Relaxed point defects in SiC (R3m)

Each is one defect in a periodic cell, named by the atoms that it adds and removes. Nearby atoms may have rearranged, and its site needn't be the most stable one. Unless it was free, the lattice is the bulk crystal's, which may come from another functional.

One interstitial Cu atom (C152CuSi152, charge +1), relaxed in r2SCAN:
305
Lattice="-10.7765 -7.9994 0 1.5395 -13.3324 0 -3.079 -1.7777 20.1368" pbc="T T T"
C -7.704 -18.669 1.849
C -6.16 -15.994 1.849
C -6.155 -5.336 1.849
C -9.242 -15.998 1.851
C -3.079 -15.998 1.852
C -7.7 -13.328 1.854
C -4.62 -13.329 1.854
C -1.543 -13.333 1.858
C -9.239 -10.666 1.858
C -6.16 -10.665 1.858
C -3.081 -10.666 1.857
C -0.006 -10.668 1.854
C -10.782 -8.002 1.854
C -7.7 -8.003 1.852
C -4.618 -8.002 1.854
C -1.541 -8 1.857
C -3.077 -5.335 1.854
C -0.001 -5.334 1.857
C -1.542 -2.668 1.858
Si -6.16 -17.777 2.447
Si -9.249 -17.775 2.472
Si -7.707 -15.104 2.471
Si -4.614 -15.104 2.472
Si -1.54 -15.11 2.488
Si -9.24 -12.442 2.487
Si -6.16 -12.442 2.487
Si -3.08 -12.442 2.488
Si -0.004 -12.445 2.486
Si -10.78 -9.78 2.487
Si -7.7 -9.78 2.487
Si -4.62 -9.78 2.488
Si -1.544 -9.778 2.487
Si -9.242 -7.12 2.471
Si -6.158 -7.121 2.471
Si -3.08 -7.112 2.486
Si -0.004 -7.11 2.487
Si -4.611 -4.442 2.472
Si -1.54 -4.446 2.487
C -6.164 -17.777 4.309
C -9.267 -17.77 4.369
C -7.722 -15.091 4.369
C -4.603 -15.092 4.37
C -1.542 -15.111 4.385
C -9.242 -12.44 4.383
C -6.161 -12.443 4.384
C -3.079 -12.44 4.384
C -0.005 -12.445 4.384
C -10.783 -9.782 4.383
C -7.701 -9.779 4.384
C -4.62 -9.783 4.384
C -1.548 -9.777 4.384
C -9.247 -7.138 4.37
C -6.154 -7.139 4.37
C -3.081 -7.113 4.384
C -0.005 -7.111 4.383
C -4.595 -4.438 4.37
C -1.537 -4.445 4.383
Si -7.784 -18.713 4.94
Si -6.163 -15.903 4.939
Si -6.077 -5.383 4.939
Si -9.248 -15.995 5.007
Si -3.076 -15.996 5.008
Si -10.778 -13.332 5.009
Si -7.706 -13.316 5.011
Si -4.615 -13.316 5.012
Si -1.543 -13.333 5.01
Si -9.243 -10.666 5.009
Si -6.16 -10.666 5.01
Si -3.082 -10.666 5.011
Si -0.021 -10.67 5.012
Si -10.792 -8.014 5.011
Si -7.701 -8.008 5.007
Si -4.61 -8.014 5.012
Si -1.543 -8.001 5.01
Si -3.064 -5.338 5.011
Si -1.543 -2.67 5.009
Cu -6.155 -17.778 6.288
C -7.768 -18.703 6.925
C -9.268 -15.984 6.897
C -3.054 -15.984 6.897
C -6.165 -15.921 6.926
C -10.78 -13.329 6.897
C -7.703 -13.324 6.9
C -4.615 -13.324 6.901
C -1.538 -13.329 6.899
C -9.243 -10.67 6.898
C -6.159 -10.671 6.899
C -3.081 -10.666 6.9
C -0.012 -10.667 6.901
C -10.784 -8.008 6.9
C -7.701 -8.032 6.897
C -4.616 -8.008 6.901
C -1.547 -7.999 6.899
C -6.091 -5.375 6.927
C -3.07 -5.335 6.9
C -1.537 -2.668 6.898
Si -9.273 -19.574 7.546
Si -10.797 -16.89 7.533
Si -9.246 -14.205 7.532
Si -6.159 -14.181 7.546
Si -3.073 -14.205 7.533
Si -0.006 -14.227 7.532
Si -10.779 -11.555 7.531
Si -1.548 -11.555 7.532
Si -7.702 -11.549 7.532
Si -4.617 -11.55 7.532
Si -9.251 -8.904 7.533
Si -6.15 -8.903 7.533
Si -3.078 -8.894 7.532
Si -4.585 -6.242 7.546
Si -1.535 -6.223 7.531
Si -3.063 -3.558 7.532
Si -7.788 -16.837 7.602
Si -4.533 -16.837 7.603
Si -7.699 -6.323 7.602
C -9.245 -19.558 9.428
C -10.779 -16.888 9.419
C -9.238 -14.22 9.418
C -6.159 -14.214 9.428
C -3.079 -14.22 9.418
C -0.002 -14.223 9.418
C -10.778 -11.555 9.417
C -7.7 -11.554 9.418
C -4.62 -11.553 9.418
C -1.542 -11.555 9.418
C -9.24 -8.889 9.419
C -6.159 -8.89 9.418
C -3.08 -8.889 9.418
C -4.613 -6.226 9.428
C -1.539 -6.223 9.417
C -3.079 -3.556 9.418
C -7.706 -16.884 9.45
C -4.613 -16.883 9.45
C -7.699 -6.23 9.45
Si -10.778 -15.109 10.048
Si -1.539 -15.11 10.048
Si -9.239 -12.441 10.047
Si -3.08 -12.441 10.048
Si -10.78 -9.78 10.048
Si -7.7 -9.779 10.048
Si -4.618 -9.778 10.048
Si -1.543 -9.778 10.048
Si -1.538 -4.445 10.047
Si -10.785 -20.447 10.053
Si -9.251 -17.782 10.062
Si -6.158 -17.776 10.059
Si -7.7 -15.096 10.062
Si -4.617 -15.095 10.062
Si -6.159 -12.435 10.052
Si -9.25 -7.119 10.062
Si -6.147 -7.119 10.061
Si -3.072 -7.115 10.052
Si -4.606 -4.45 10.061
C -10.779 -20.444 11.936
C -9.24 -17.778 11.941
C -6.158 -17.776 11.938
C -10.776 -15.111 11.932
C -7.698 -15.108 11.94
C -4.618 -15.107 11.94
C -1.54 -15.11 11.932
C -9.237 -12.444 11.932
C -6.159 -12.441 11.935
C -3.08 -12.443 11.932
C -10.778 -9.777 11.932
C -7.699 -9.777 11.932
C -4.619 -9.777 11.932
C -1.54 -9.777 11.932
C -9.24 -7.112 11.941
C -6.157 -7.112 11.94
C -3.078 -7.112 11.935
C -4.616 -4.445 11.94
C -1.54 -4.444 11.931
Si -10.781 -18.666 12.564
Si -7.7 -18.666 12.566
Si -9.239 -15.997 12.564
Si -6.157 -15.996 12.565
Si -3.076 -15.997 12.564
Si -10.777 -13.332 12.559
Si -7.698 -13.328 12.563
Si -4.618 -13.328 12.563
Si -1.541 -13.333 12.561
Si -12.316 -10.667 12.559
Si -9.238 -10.666 12.559
Si -6.159 -10.664 12.561
Si -3.08 -10.665 12.56
Si -10.78 -8.002 12.564
Si -7.698 -8.002 12.564
Si -4.616 -8.001 12.563
Si -1.539 -8 12.561
Si -6.156 -5.334 12.565
Si -3.076 -5.334 12.563
C -10.778 -18.665 14.448
C -7.698 -18.665 14.448
C -9.238 -15.998 14.448
C -6.158 -15.998 14.448
C -3.079 -15.999 14.447
C -10.777 -13.332 14.443
C -7.698 -13.331 14.446
C -4.619 -13.331 14.446
C -1.541 -13.333 14.445
C -12.317 -10.666 14.444
C -9.238 -10.665 14.444
C -6.159 -10.665 14.445
C -3.08 -10.665 14.444
C -10.778 -8 14.447
C -7.698 -7.999 14.448
C -4.618 -7.999 14.446
C -1.539 -7.999 14.445
C -6.158 -5.333 14.448
C -3.079 -5.333 14.446
Si -9.239 -19.554 15.078
Si -10.778 -16.887 15.077
Si -7.698 -16.886 15.078
Si -4.618 -16.887 15.078
Si -12.315 -14.221 15.076
Si -9.238 -14.219 15.076
Si -6.158 -14.219 15.077
Si -3.08 -14.22 15.077
Si -10.777 -11.554 15.075
Si -7.698 -11.553 15.076
Si -4.619 -11.553 15.076
Si -1.542 -11.555 15.076
Si -12.318 -8.889 15.076
Si -9.238 -8.889 15.077
Si -6.157 -8.888 15.077
Si -3.079 -8.888 15.076
Si -7.697 -6.222 15.078
Si -4.617 -6.222 15.078
Si -3.078 -3.555 15.077
C -9.237 -19.554 16.969
C -10.776 -16.886 16.969
C -7.698 -16.887 16.969
C -4.62 -16.888 16.969
C -12.316 -14.22 16.968
C -9.238 -14.219 16.968
C -6.159 -14.221 16.968
C -3.081 -14.222 16.968
C -10.777 -11.553 16.967
C -7.698 -11.553 16.967
C -4.619 -11.555 16.967
C -1.54 -11.555 16.968
C -12.317 -8.888 16.967
C -9.237 -8.888 16.968
C -6.157 -8.888 16.968
C -3.078 -8.888 16.968
C -7.697 -6.222 16.969
C -4.618 -6.222 16.969
C -3.08 -3.555 16.968
Si -10.778 -18.665 17.589
Si -7.698 -18.665 17.59
Si -12.317 -15.998 17.591
Si -9.238 -15.996 17.59
Si -6.159 -15.998 17.592
Si -3.081 -16 17.592
Si -10.778 -13.33 17.591
Si -7.698 -13.331 17.591
Si -4.62 -13.332 17.591
Si -1.542 -13.333 17.59
Si -12.318 -10.666 17.59
Si -9.237 -10.666 17.59
Si -6.158 -10.667 17.591
Si -3.08 -10.666 17.59
Si -10.777 -8 17.589
Si -7.696 -8 17.59
Si -4.617 -8 17.591
Si -6.157 -5.333 17.592
Si -3.079 -5.333 17.592
C -12.32 -21.334 19.477
C -10.777 -18.665 19.477
C -7.698 -18.665 19.478
C -12.316 -15.998 19.479
C -9.238 -15.996 19.478
C -6.16 -15.998 19.479
C -3.082 -16 19.48
C -10.778 -13.329 19.479
C -7.699 -13.33 19.479
C -4.621 -13.333 19.479
C -12.318 -10.665 19.478
C -9.238 -10.665 19.479
C -6.157 -10.667 19.479
C -3.08 -10.667 19.478
C -10.778 -8 19.477
C -7.696 -8 19.477
C -4.617 -8.001 19.479
C -6.159 -5.334 19.479
C -3.08 -5.333 19.48
Si -10.781 -20.445 20.096
Si -12.318 -17.776 20.099
Si -9.238 -17.773 20.096
Si -6.158 -17.776 20.1
Si -10.778 -15.106 20.101
Si -7.699 -15.107 20.102
Si -4.621 -15.11 20.105
Si -1.544 -15.112 20.102
Si -12.318 -12.443 20.105
Si -9.238 -12.442 20.104
Si -6.16 -12.444 20.105
Si -3.083 -12.445 20.102
Si -10.779 -9.778 20.1
Si -7.696 -9.779 20.101
Si -4.619 -9.779 20.104
Si -9.236 -7.113 20.096
Si -6.156 -7.113 20.101
Si -3.079 -7.111 20.104
Si -4.62 -4.446 20.105

One interstitial Cu atom (C152CuSi152, atomic moments summing to 0.2 μB), relaxed in r2SCAN:
305
Lattice="-10.7765 -7.9994 0 1.5395 -13.3324 0 -3.079 -1.7777 20.1368" pbc="T T T"
C -7.705 -18.661 1.857
C -9.245 -15.993 1.857
C -6.165 -15.993 1.859
C -3.086 -15.995 1.859
C -7.705 -13.328 1.86
C -4.626 -13.327 1.86
C -1.548 -13.329 1.86
C -9.245 -10.663 1.859
C -6.165 -10.663 1.859
C -3.087 -10.662 1.859
C -0.009 -10.663 1.857
C -10.786 -7.997 1.858
C -7.704 -7.997 1.858
C -4.625 -7.997 1.859
C -1.548 -7.995 1.858
C -6.163 -5.33 1.858
C -3.085 -5.33 1.859
C -0.007 -5.328 1.859
C -1.548 -2.663 1.859
Si -9.248 -17.771 2.481
Si -6.163 -17.771 2.482
Si -7.706 -15.104 2.488
Si -4.624 -15.104 2.488
Si -1.547 -15.106 2.492
Si -9.245 -12.44 2.491
Si -6.166 -12.44 2.492
Si -3.087 -12.439 2.492
Si -0.01 -12.44 2.488
Si -10.785 -9.777 2.488
Si -7.705 -9.777 2.488
Si -4.627 -9.774 2.492
Si -1.55 -9.772 2.488
Si -9.245 -7.11 2.482
Si -6.164 -7.108 2.488
Si -3.087 -7.107 2.491
Si -0.01 -7.105 2.487
Si -4.623 -4.44 2.488
Si -1.548 -4.44 2.49
C -9.254 -17.768 4.373
C -6.163 -17.769 4.374
C -7.708 -15.105 4.383
C -4.624 -15.102 4.38
C -1.549 -15.104 4.385
C -9.247 -12.441 4.385
C -6.168 -12.44 4.385
C -3.089 -12.437 4.385
C -0.011 -12.439 4.383
C -10.787 -9.778 4.38
C -7.708 -9.778 4.38
C -4.631 -9.772 4.385
C -1.556 -9.77 4.38
C -9.247 -7.112 4.373
C -6.168 -7.106 4.383
C -3.091 -7.106 4.384
C -0.016 -7.103 4.379
C -4.624 -4.437 4.38
C -1.55 -4.44 4.383
Si -7.709 -18.66 4.968
Si -9.255 -15.988 4.995
Si -6.161 -15.988 4.995
Si -3.087 -15.992 5.011
Si -10.788 -13.326 5.011
Si -7.708 -13.327 5.012
Si -4.627 -13.325 5.012
Si -1.551 -13.327 5.012
Si -9.248 -10.665 5.011
Si -6.168 -10.663 5.012
Si -3.093 -10.66 5.012
Si -0.02 -10.657 4.996
Si -10.788 -8.003 4.995
Si -7.707 -8.004 4.995
Si -4.628 -7.996 5.012
Si -1.553 -7.993 5.01
Si -6.16 -5.325 4.995
Si -3.088 -5.328 5.01
Si -1.551 -2.663 5.011
C -7.713 -18.658 6.816
C -9.27 -15.973 6.885
C -6.148 -15.974 6.885
C -3.088 -15.992 6.899
C -10.79 -13.323 6.898
C -7.708 -13.327 6.9
C -4.624 -13.323 6.899
C -1.55 -13.326 6.9
C -9.248 -10.663 6.899
C -6.168 -10.666 6.899
C -3.096 -10.658 6.899
C -0.039 -10.651 6.885
C -10.793 -8.021 6.885
C -7.703 -8.022 6.885
C -4.63 -7.994 6.9
C -1.554 -7.992 6.898
C -6.142 -5.319 6.885
C -3.085 -5.326 6.897
C -1.552 -2.665 6.898
Si -9.334 -19.597 7.46
Si -10.797 -16.876 7.527
Si -4.62 -16.876 7.528
Si -7.71 -16.781 7.459
Si -9.253 -14.198 7.531
Si -6.16 -14.199 7.531
Si -3.088 -14.214 7.53
Si -0.021 -14.229 7.531
Si -7.707 -11.55 7.53
Si -1.568 -11.551 7.532
Si -10.789 -11.549 7.529
Si -4.629 -11.549 7.53
Si -9.248 -8.893 7.528
Si -6.158 -8.898 7.532
Si -3.091 -8.883 7.53
Si -7.621 -6.267 7.459
Si -4.611 -6.219 7.531
Si -1.549 -6.214 7.529
Si -3.088 -3.551 7.529
Cu -7.701 -18.659 8.783
C -9.309 -19.587 9.445
C -10.811 -16.868 9.415
C -4.601 -16.868 9.415
C -7.706 -16.806 9.446
C -9.248 -14.208 9.419
C -6.16 -14.208 9.418
C -3.083 -14.213 9.417
C -0.013 -14.225 9.418
C -10.787 -11.553 9.416
C -7.704 -11.555 9.417
C -1.556 -11.55 9.42
C -4.627 -11.55 9.417
C -9.246 -8.914 9.415
C -6.162 -8.891 9.419
C -3.092 -8.883 9.417
C -4.617 -6.218 9.418
C -1.549 -6.213 9.416
C -3.083 -3.551 9.416
C -7.64 -6.257 9.45
Si -10.79 -15.089 10.049
Si -4.617 -15.09 10.049
Si -1.55 -15.11 10.049
Si -9.246 -12.434 10.049
Si -6.162 -12.434 10.049
Si -3.091 -12.438 10.049
Si -7.695 -9.787 10.049
Si -4.623 -9.777 10.048
Si -3.08 -7.107 10.048
Si -4.608 -4.442 10.049
Si -1.546 -4.44 10.047
Si -10.817 -20.459 10.063
Si -9.329 -17.722 10.119
Si -6.079 -17.723 10.121
Si -7.702 -15.064 10.063
Si -10.794 -9.787 10.05
Si -1.565 -9.774 10.05
Si -9.243 -7.205 10.12
Si -6.13 -7.126 10.065
C -10.787 -20.443 11.946
C -10.78 -15.105 11.936
C -7.701 -15.099 11.946
C -4.621 -15.105 11.936
C -1.544 -15.107 11.936
C -9.242 -12.438 11.935
C -6.162 -12.439 11.935
C -3.084 -12.44 11.936
C -10.782 -9.774 11.937
C -7.701 -9.775 11.936
C -4.622 -9.775 11.936
C -1.545 -9.774 11.936
C -6.155 -7.112 11.947
C -3.081 -7.107 11.935
C -4.621 -4.441 11.935
C -1.543 -4.44 11.934
C -9.247 -17.77 11.968
C -6.154 -17.769 11.968
C -9.241 -7.116 11.969
Si -10.792 -18.666 12.576
Si -7.7 -18.663 12.574
Si -9.242 -15.982 12.575
Si -6.159 -15.982 12.575
Si -3.08 -15.995 12.562
Si -10.781 -13.327 12.561
Si -7.701 -13.321 12.566
Si -4.622 -13.326 12.562
Si -1.55 -13.332 12.566
Si -12.322 -10.665 12.562
Si -9.241 -10.664 12.562
Si -6.159 -10.664 12.562
Si -3.085 -10.664 12.562
Si -10.791 -8.004 12.576
Si -7.689 -8.005 12.576
Si -4.614 -8.001 12.566
Si -1.543 -7.995 12.561
Si -6.147 -5.335 12.576
Si -3.079 -5.33 12.561
C -3.081 -15.997 14.449
C -10.778 -13.329 14.448
C -4.621 -13.33 14.449
C -12.318 -10.663 14.449
C -9.239 -10.663 14.449
C -6.16 -10.663 14.449
C -3.081 -10.664 14.449
C -1.541 -7.997 14.449
C -3.081 -5.331 14.448
C -10.781 -18.664 14.457
C -7.699 -18.663 14.455
C -9.239 -15.993 14.457
C -6.159 -15.993 14.456
C -7.699 -13.327 14.452
C -1.543 -13.331 14.453
C -10.781 -7.998 14.458
C -7.697 -7.999 14.457
C -4.618 -7.998 14.452
C -6.157 -5.332 14.457
Si -9.241 -19.552 15.084
Si -10.78 -16.883 15.082
Si -7.699 -16.882 15.084
Si -4.618 -16.884 15.082
Si -12.317 -14.218 15.077
Si -9.239 -14.214 15.082
Si -6.159 -14.214 15.082
Si -3.083 -14.219 15.079
Si -10.779 -11.552 15.078
Si -7.699 -11.55 15.08
Si -4.621 -11.552 15.078
Si -1.545 -11.553 15.082
Si -12.321 -8.888 15.082
Si -9.239 -8.888 15.083
Si -6.156 -8.888 15.083
Si -3.079 -8.886 15.08
Si -7.697 -6.22 15.084
Si -4.616 -6.221 15.082
Si -3.08 -3.554 15.078
C -9.239 -19.552 16.976
C -10.779 -16.884 16.975
C -7.7 -16.885 16.975
C -4.62 -16.885 16.975
C -12.317 -14.218 16.971
C -9.239 -14.217 16.974
C -6.16 -14.218 16.974
C -3.081 -14.219 16.973
C -10.778 -11.552 16.972
C -7.699 -11.552 16.973
C -4.62 -11.553 16.972
C -1.542 -11.553 16.975
C -12.318 -8.886 16.975
C -9.238 -8.886 16.976
C -6.158 -8.887 16.975
C -3.08 -8.886 16.973
C -7.699 -6.22 16.976
C -4.619 -6.22 16.974
C -3.081 -3.552 16.972
Si -10.78 -18.662 17.597
Si -7.7 -18.663 17.598
Si -12.319 -15.995 17.596
Si -9.24 -15.995 17.597
Si -6.161 -15.996 17.597
Si -3.081 -15.997 17.596
Si -10.779 -13.329 17.595
Si -7.7 -13.329 17.596
Si -4.621 -13.33 17.596
Si -1.543 -13.33 17.596
Si -12.318 -10.664 17.596
Si -9.239 -10.665 17.596
Si -6.159 -10.665 17.596
Si -3.082 -10.663 17.596
Si -10.779 -7.998 17.598
Si -7.698 -7.998 17.597
Si -4.62 -7.997 17.597
Si -6.159 -5.331 17.597
Si -3.081 -5.33 17.595
C -12.321 -21.329 19.484
C -10.781 -18.661 19.485
C -7.702 -18.662 19.485
C -12.32 -15.994 19.483
C -9.242 -15.994 19.485
C -6.163 -15.996 19.485
C -3.084 -15.996 19.484
C -10.781 -13.328 19.483
C -7.702 -13.329 19.483
C -4.623 -13.33 19.483
C -12.32 -10.663 19.483
C -9.241 -10.663 19.484
C -6.161 -10.664 19.483
C -3.083 -10.663 19.483
C -10.78 -7.997 19.485
C -7.701 -7.997 19.485
C -4.622 -7.997 19.484
C -6.162 -5.33 19.484
C -3.083 -5.329 19.483
Si -10.782 -20.44 20.107
Si -12.322 -17.772 20.107
Si -9.242 -17.772 20.109
Si -6.163 -17.773 20.109
Si -10.782 -15.105 20.109
Si -7.703 -15.106 20.11
Si -4.624 -15.107 20.109
Si -1.545 -15.108 20.108
Si -12.321 -12.44 20.109
Si -9.242 -12.441 20.109
Si -6.163 -12.441 20.109
Si -3.085 -12.441 20.107
Si -10.781 -9.776 20.108
Si -7.701 -9.776 20.109
Si -4.623 -9.774 20.108
Si -9.24 -7.108 20.108
Si -6.162 -7.108 20.109
Si -3.084 -7.106 20.109
Si -4.624 -4.441 20.109
